Relaxed point defects in CaMgTi2O6 (R3)

Each is one defect in a periodic cell, named by the atoms that it adds and removes. Nearby atoms may have rearranged, and its site needn't be the most stable one. Unless it was free, the lattice is the bulk crystal's, which may come from another functional.

One interstitial Li atom (Ca8LiMg8O48Ti16, atomic moments summing to 0.9 μB), loosely relaxed in r2SCAN:
81
Lattice="-5.1827 -8.9766 0 -10.3653 0 0 -5.1827 -2.9922 -9.5198" pbc="T T T"
Ca -18.083 -7.483 -9.452
Ca -12.94 -7.536 -9.452
Ca -15.525 -3.007 -9.497
Ca -10.378 -2.987 -9.457
O -16.549 -10.07 -8.771
O -11.363 -10.095 -8.782
O -14.087 -9.338 -8.766
O -8.887 -9.296 -8.788
O -15.949 -7.568 -8.768
O -10.784 -7.54 -8.75
O -13.926 -5.618 -8.789
O -8.789 -5.612 -8.754
O -11.458 -4.853 -8.752
O -6.288 -4.833 -8.783
O -13.379 -3.074 -8.779
O -8.226 -3.092 -8.784
Ti -18.137 -10.473 -7.871
Ti -12.936 -10.514 -7.868
Ti -15.507 -5.987 -7.874
Ti -10.342 -5.998 -7.589
Ti -10.377 -8.967 -7.355
Ti -12.907 -4.495 -7.354
Ti -7.777 -4.546 -7.357
Ti -15.529 -8.993 -7.324
O -9.391 -10.433 -6.576
O -6.793 -5.963 -6.55
O -14.667 -4.61 -6.575
O -6.988 -2.954 -6.577
O -14.584 -10.443 -6.535
O -17.262 -9.087 -6.537
O -12.096 -9.097 -6.545
O -9.569 -7.462 -6.461
O -14.747 -7.447 -6.536
O -12.007 -5.939 -6.459
O -9.479 -4.594 -6.451
O -12.159 -2.942 -6.547
Mg -5.167 -3.007 -5.682
Mg -12.938 -7.505 -5.532
Mg -7.747 -7.49 -5.534
Mg -10.359 -2.998 -5.531
Ca -15.522 -5.997 -4.782
Ca -12.947 -1.508 -4.781
Ca -7.755 -1.522 -4.78
Ca -10.346 -5.994 -4.639
O -6.199 -4.107 -4.074
O -3.7 -3.358 -4.076
O -5.598 -1.558 -4.073
O -13.934 -8.618 -3.994
O -8.746 -8.614 -3.968
O -11.48 -7.823 -3.979
O -6.286 -7.8 -3.992
O -13.409 -6.078 -3.962
O -8.196 -6.068 -3.977
O -11.362 -4.102 -3.975
O -8.885 -3.311 -3.967
O -10.819 -1.583 -3.992
Ti -15.526 -8.992 -3.101
Ti -10.339 -8.988 -3.069
Ti -12.941 -4.507 -3.062
Ti -7.758 -4.496 -3.066
Ti -5.166 -3.007 -2.804
Ti -12.945 -7.505 -2.548
Ti -7.746 -7.495 -2.548
Ti -10.357 -3.001 -2.547
O -11.981 -8.948 -1.765
O -6.796 -8.938 -1.77
O -14.669 -7.602 -1.769
O -9.491 -7.604 -1.77
O -12.165 -5.939 -1.771
O -6.976 -5.943 -1.763
O -9.388 -4.455 -1.771
O -12.089 -3.108 -1.76
O -6.826 -3.146 -1.757
O -9.576 -1.454 -1.773
O -4.455 -1.508 -1.756
O -4.219 -4.365 -1.747
Mg -10.346 -6.001 -0.781
Mg -5.149 -5.992 -0.795
Mg -7.755 -1.53 -0.8
Mg -2.586 -1.498 -0.797
Li -5.151 -3.019 -0.435

One interstitial Li atom (Ca19LiMg19O114Ti38, charge +1), relaxed in r2SCAN:
191
Lattice="7.774 10.4727 4.7599 12.9566 -1.4961 -4.7599 -5.1827 11.9688 -4.7599" pbc="T T T"
Ca 7.769 10.463 -9.499
Ti 5.2 8.97 -7.338
Ti 10.364 8.984 -7.321
Ti 7.772 13.461 -7.318
O 8.544 6.041 -6.53
O 6.137 7.526 -6.541
O 11.319 7.537 -6.534
O 3.469 8.854 -6.471
O 8.635 8.869 -6.536
O 5.955 10.514 -6.541
O 11.132 10.532 -6.532
O 3.547 12.017 -6.536
O 8.73 12.025 -6.532
O 6.041 13.354 -6.537
O 11.226 13.366 -6.532
O 8.551 15.013 -6.531
Mg 7.779 10.473 -5.555
Mg 12.953 10.479 -5.551
Mg 5.183 14.96 -5.554
Mg 10.378 14.97 -5.561
Mg 5.187 5.983 -5.536
Mg 10.364 5.984 -5.549
Mg 2.592 10.478 -5.534
Li 10.384 17.939 -5.218
Ca 12.953 7.486 -4.762
Ca 10.362 2.985 -4.738
Ca 7.775 7.481 -4.738
Ca 0 11.972 -4.738
Ca 5.187 11.975 -4.744
Ca 10.361 11.981 -4.739
Ca 7.768 16.429 -4.71
Ca 12.99 16.468 -4.709
Ca 2.593 7.482 -4.591
O 14.516 4.882 -4.064
O 11.952 0.387 -4.001
O 9.231 1.169 -4.004
O 7.326 2.922 -3.999
O 12.496 2.926 -3.99
O 4.185 4.873 -3.999
O 9.373 4.877 -3.995
O 6.652 5.664 -3.999
O 11.836 5.677 -3.986
O -0.464 7.407 -3.998
O 4.756 7.41 -4
O 9.913 7.408 -3.996
O 1.574 9.39 -3.999
O 6.781 9.375 -4.007
O 11.959 9.37 -3.998
O -1.141 10.162 -4.006
O 4.056 10.165 -3.999
O 9.241 10.16 -4.001
O 14.427 10.16 -3.991
O -3.051 11.901 -4
O 2.136 11.906 -3.998
O 7.327 11.898 -4.006
O 12.499 11.9 -4.001
O -1.005 13.86 -3.997
O 4.174 13.86 -4
O 9.356 13.883 -4.004
O 14.537 13.865 -4.004
O 6.632 14.627 -4.003
O 1.458 14.657 -3.996
O 11.823 14.662 -4.001
O 4.74 16.387 -4.004
O 9.926 16.443 -3.98
O 15.118 16.384 -4.003
O 11.894 18.328 -3.98
O 9.277 19.089 -3.98
O 14.398 19.114 -4.006
Ti 10.364 -0.005 -3.105
Ti 2.595 4.473 -3.106
Ti 7.783 4.488 -3.099
Ti 12.941 4.481 -3.076
Ti -0.015 8.983 -3.106
Ti 5.197 8.989 -3.107
Ti 10.369 8.981 -3.101
Ti 15.55 8.998 -3.076
Ti -2.595 13.467 -3.102
Ti 2.59 13.474 -3.099
Ti 7.766 13.459 -3.096
Ti 12.954 13.471 -3.104
Ti 15.561 17.95 -3.096
Ti 5.189 17.955 -3.104
Ti 10.363 17.956 -2.85
Ti 15.546 5.988 -2.8
Ti 7.776 1.498 -2.559
Ti -0.01 5.973 -2.559
Ti 5.201 5.983 -2.561
Ti 10.367 5.991 -2.559
Ti 2.586 10.489 -2.56
Ti 7.781 10.472 -2.562
Ti 12.954 10.478 -2.557
Ti -0.004 14.96 -2.56
Ti 5.182 14.962 -2.559
Ti 10.352 14.951 -2.575
Ti 15.55 14.961 -2.559
Ti 7.77 19.469 -2.575
O 6.047 1.387 -1.77
O 3.364 3.043 -1.775
O 8.55 3.045 -1.772
O 0.953 4.534 -1.775
O 6.147 4.542 -1.765
O 11.342 4.547 -1.765
O -1.732 5.873 -1.765
O 3.453 5.882 -1.802
O 8.646 5.878 -1.768
O 13.9 5.855 -1.753
O 0.775 7.537 -1.801
O 5.966 7.536 -1.776
O 11.144 7.535 -1.771
O 16.259 7.477 -1.752
O 3.548 9.027 -1.802
O 8.739 9.034 -1.771
O 13.909 9.028 -1.771
O 16.406 10.348 -1.766
O 0.858 10.375 -1.775
O 6.05 10.368 -1.775
O 11.231 10.367 -1.771
O 3.361 12.03 -1.765
O 8.546 12.027 -1.775
O 13.727 12.031 -1.777
O 0.954 13.527 -1.767
O 6.142 13.521 -1.77
O 11.312 13.525 -1.779
O 16.502 13.517 -1.771
O 3.455 14.859 -1.772
O 8.631 14.861 -1.78
O 13.817 14.86 -1.777
O 0.757 16.527 -1.765
O 5.96 16.513 -1.776
O 3.555 18.005 -1.777
O 6.056 19.351 -1.779
O 8.555 21.002 -1.779
O 16.483 4.629 -1.748
O 11.114 16.508 -1.71
O 8.737 18.029 -1.71
Mg 2.592 7.482 -0.883
Mg 0 2.987 -0.792
Mg 5.186 2.993 -0.79
Mg 7.782 7.484 -0.792
Mg 12.959 7.466 -0.802
Mg 18.128 7.49 -0.803
Mg 5.184 11.972 -0.79
Mg 10.363 11.967 -0.795
Mg 15.547 11.971 -0.794
Mg 2.595 16.458 -0.795
Mg 7.771 16.455 -0.774
Mg 5.182 20.951 -0.795
Ca 2.59 4.484 -0.004
Ca 7.784 4.49 0.021
Ca 5.188 8.977 -0.002
Ca 10.379 8.977 0.022
Ca 15.525 8.996 0.049
Ca 2.588 13.474 0.02
Ca 7.774 13.465 0.022
Ca 12.961 13.461 0.017
Ca 5.176 17.954 0.018
O 4.062 7.139 0.697
O 2.152 8.928 0.696
O 1.457 2.681 0.761
O 4.714 4.422 0.775
O 6.767 6.367 0.769
O 11.968 6.371 0.758
O 9.239 7.165 0.758
O 7.318 8.899 0.762
O 12.53 8.897 0.755
O 17.672 8.894 0.757
O 4.182 10.85 0.774
O 9.362 10.857 0.759
O 14.535 10.883 0.757
O 11.823 11.646 0.754
O 6.642 11.65 0.762
O 4.72 13.385 0.765
O 9.911 13.381 0.754
O 6.764 15.347 0.763
O 4.051 16.133 0.76
O 9.223 16.118 0.761
O 4.175 19.848 0.754
Ti 5.199 5.977 1.684
Ti 7.777 10.47 1.658
Ti 12.956 10.487 1.664
Ti 5.178 14.956 1.662
Ti 7.78 7.481 2.201
Ti 5.189 11.967 2.199
Ti 10.362 11.965 2.199
O 6.046 7.381 2.988
O 8.545 9.029 2.988
O 6.136 10.522 2.988
O 11.326 10.525 2.985
O 8.637 11.856 2.988
O 5.951 13.513 2.992
